Relaxed surfaces of Fe2P (P-62m)

Miller indices refer to the conventional cell with roughly a = 5.9 Å, c = 3.5 Å. A slab's termination, or an adsorbate's site, needn't be the most stable one. Unless it was free, the lattice is the bulk crystal's, which may come from another functional.

A (11-21) slab with H added as an adsorbate (Fe24HP12, net moment 42.8 μB), relaxed in RPBE with the first 18 atoms held:
37
Lattice="6.7899 0 0 -0.765 6.7466 0 0 0 21.9474" pbc="T T F"
P 0.814 0.911 5.675
Fe 2.271 2.543 5.995
Fe 5.508 0.491 6.382
Fe 4.119 4.612 6.435
Fe -0.133 5.528 6.382
Fe 2.943 0.252 6.785
P 4.355 2.332 6.768
Fe -0.082 2.953 6.785
P 1.827 4.59 6.768
Fe 0.76 0.851 8.083
P 5.26 5.89 8.051
Fe 2.476 2.772 8.455
Fe 5.031 3.678 8.592
Fe 3.087 5.413 8.592
Fe 4.994 1.101 8.964
Fe 0.531 5.086 8.964
P 2.63 0.411 9.166
P 0.112 2.659 9.166
P 3.53 3.952 10.346
Fe 5.048 5.653 10.286
Fe 0.774 0.866 10.748
Fe 3.252 1.74 10.829
Fe 1.362 3.427 10.829
Fe 5.528 3.109 11.162
Fe 2.467 5.843 11.162
P 5.183 0.722 11.338
P 0.134 5.231 11.338
Fe 3.29 3.684 12.632
P 1.806 2.023 12.689
Fe 5.026 5.629 12.935
Fe 6.436 1.47 13.061
Fe 0.736 6.561 13.061
Fe 3.864 1.005 13.196
Fe 0.564 3.953 13.196
P 5.2 3.233 13.558
P 2.627 5.531 13.558
H 0.003 0.003 13.948

A (11-21) slab with H added as an adsorbate (Fe24HP12, net moment 42.5 μB), relaxed in RPBE with the first 18 atoms held:
37
Lattice="6.7899 0 0 -0.765 6.7466 0 0 0 21.9474" pbc="T T F"
P 5.231 3.285 5.843
P 2.675 5.568 5.843
Fe 3.921 1.049 6.188
Fe 0.601 4.014 6.188
Fe 6.484 1.533 6.437
Fe 0.793 6.615 6.437
Fe 5.064 5.671 6.516
P 1.853 2.075 6.753
Fe 3.319 3.717 6.83
P 5.148 0.696 8.051
P 0.112 5.194 8.051
Fe 5.568 3.123 8.253
Fe 2.476 5.884 8.253
Fe 3.278 1.714 8.625
Fe 1.334 3.45 8.625
Fe 0.723 0.809 8.761
Fe 5.031 5.634 9.133
P 3.507 3.927 9.166
P 2.622 0.433 10.28
P 0.135 2.654 10.28
Fe 4.986 1.138 10.557
Fe 0.569 5.083 10.557
Fe 5.048 3.683 10.851
Fe 3.091 5.431 10.851
Fe 2.531 2.834 11.065
P 5.289 5.922 11.303
Fe 0.76 0.851 11.394
Fe 3.021 0.377 12.644
Fe 0.035 3.044 12.644
P 4.453 2.398 12.673
P 1.881 4.695 12.673
Fe 4.212 4.717 13.016
Fe 5.597 0.541 13.149
Fe -0.093 5.622 13.149
Fe 2.423 2.713 13.524
P 0.964 1.08 13.689
H 5.131 5.745 14.098

A (11-21) slab with H added as an adsorbate (Fe24HP12, net moment 42.8 μB), relaxed in RPBE with the first 18 atoms held:
37
Lattice="6.7899 0 0 -0.765 6.7466 0 0 0 21.9474" pbc="T T F"
P 5.231 3.285 5.843
P 2.675 5.568 5.843
Fe 3.921 1.049 6.188
Fe 0.601 4.014 6.188
Fe 6.484 1.533 6.437
Fe 0.793 6.615 6.437
Fe 5.064 5.671 6.516
P 1.853 2.075 6.753
Fe 3.319 3.717 6.83
P 5.148 0.696 8.051
P 0.112 5.194 8.051
Fe 5.568 3.123 8.253
Fe 2.476 5.884 8.253
Fe 3.278 1.714 8.625
Fe 1.334 3.45 8.625
Fe 0.723 0.809 8.761
Fe 5.031 5.634 9.133
P 3.507 3.927 9.166
P 2.646 0.44 10.278
P 0.156 2.636 10.266
Fe 5.008 1.187 10.535
Fe 0.548 5.117 10.495
Fe 3.056 5.404 10.826
Fe 5.093 3.735 10.94
Fe 2.577 2.815 11.04
P 5.21 6.009 11.305
Fe 0.818 0.87 11.442
P 1.802 4.508 12.644
Fe 2.985 0.157 12.741
P 4.391 2.322 12.713
Fe -0.071 2.909 12.668
Fe 4.077 4.647 13.024
Fe -0.175 5.44 12.955
Fe 5.531 0.472 13.1
Fe 2.292 2.474 13.452
P 0.83 0.84 13.788
H 3.727 6.198 13.917

A (11-21) slab with OH added as an adsorbate (Fe24HOP12, net moment 41.9 μB), relaxed in RPBE with the first 18 atoms held:
38
Lattice="6.7899 0 0 -0.765 6.7466 0 0 0 21.9474" pbc="T T F"
P 5.231 3.285 5.843
P 2.675 5.568 5.843
Fe 3.921 1.049 6.188
Fe 0.601 4.014 6.188
Fe 6.484 1.533 6.437
Fe 0.793 6.615 6.437
Fe 5.064 5.671 6.516
P 1.853 2.075 6.753
Fe 3.319 3.717 6.83
P 5.148 0.696 8.051
P 0.112 5.194 8.051
Fe 5.568 3.123 8.253
Fe 2.476 5.884 8.253
Fe 3.278 1.714 8.625
Fe 1.334 3.45 8.625
Fe 0.723 0.809 8.761
Fe 5.031 5.634 9.133
P 3.507 3.927 9.166
P 2.612 0.434 10.27
P 0.127 2.664 10.261
Fe 5.016 1.124 10.475
Fe 0.608 5.084 10.557
Fe 5.033 3.679 10.852
Fe 3.139 5.481 10.936
Fe 2.484 2.873 11.035
P 5.372 5.844 11.336
Fe 0.749 0.838 11.374
Fe 2.965 0.397 12.627
P 4.332 2.454 12.591
Fe 0.047 3.048 12.553
P 1.815 4.728 12.697
Fe 5.492 0.623 12.913
Fe 4.123 4.837 13.177
Fe -0.151 5.646 13.214
Fe 2.355 2.734 13.521
P 0.869 1.093 13.663
O 5.468 4.889 14.649
H 5.282 5.565 15.323

A (11-21) slab with OH added as an adsorbate (Fe24HOP12, net moment 41.9 μB), relaxed in RPBE with the first 18 atoms held:
38
Lattice="6.7899 0 0 -0.765 6.7466 0 0 0 21.9474" pbc="T T F"
P 5.231 3.285 5.843
P 2.675 5.568 5.843
Fe 3.921 1.049 6.188
Fe 0.601 4.014 6.188
Fe 6.484 1.533 6.437
Fe 0.793 6.615 6.437
Fe 5.064 5.671 6.516
P 1.853 2.075 6.753
Fe 3.319 3.717 6.83
P 5.148 0.696 8.051
P 0.112 5.194 8.051
Fe 5.568 3.123 8.253
Fe 2.476 5.884 8.253
Fe 3.278 1.714 8.625
Fe 1.334 3.45 8.625
Fe 0.723 0.809 8.761
Fe 5.031 5.634 9.133
P 3.507 3.927 9.166
P 2.635 0.428 10.26
P 0.139 2.64 10.267
Fe 0.551 5.112 10.474
Fe 4.987 1.178 10.56
Fe 3.083 5.407 10.846
Fe 5.096 3.74 10.948
Fe 2.573 2.787 11.035
P 5.193 5.999 11.34
Fe 0.751 0.836 11.377
Fe 3.016 0.368 12.549
Fe 0.057 2.971 12.621
P 1.946 4.572 12.597
P 4.484 2.319 12.704
Fe -0.017 5.504 12.904
Fe 5.615 0.477 13.211
Fe 4.318 4.623 13.162
Fe 2.432 2.621 13.512
P 0.979 0.954 13.665
O 4.255 5.966 14.639
H 3.346 6.108 14.957

A (11-21) slab with OH added as an adsorbate (Fe24HOP12, net moment 42 μB), relaxed in RPBE with the first 18 atoms held:
38
Lattice="6.7899 0 0 -0.765 6.7466 0 0 0 21.9474" pbc="T T F"
P 5.231 3.285 5.843
P 2.675 5.568 5.843
Fe 3.921 1.049 6.188
Fe 0.601 4.014 6.188
Fe 6.484 1.533 6.437
Fe 0.793 6.615 6.437
Fe 5.064 5.671 6.516
P 1.853 2.075 6.753
Fe 3.319 3.717 6.83
P 5.148 0.696 8.051
P 0.112 5.194 8.051
Fe 5.568 3.123 8.253
Fe 2.476 5.884 8.253
Fe 3.278 1.714 8.625
Fe 1.334 3.45 8.625
Fe 0.723 0.809 8.761
Fe 5.031 5.634 9.133
P 3.507 3.927 9.166
P 2.618 0.42 10.278
P 0.124 2.65 10.278
Fe 4.99 1.118 10.534
Fe 0.549 5.084 10.538
Fe 3.092 5.431 10.849
Fe 5.049 3.682 10.85
Fe 2.514 2.816 11.037
P 5.277 5.911 11.338
Fe 0.748 0.84 11.399
Fe 3.062 0.446 12.607
P 4.487 2.412 12.628
Fe 0.094 3.097 12.614
P 1.895 4.73 12.626
Fe 4.212 4.713 13.043
Fe 5.652 0.62 13.208
Fe -0.019 5.687 13.212
Fe 2.504 2.803 13.519
P 1.056 1.186 13.643
O 5.103 5.72 14.515
H 5.037 5.659 15.479
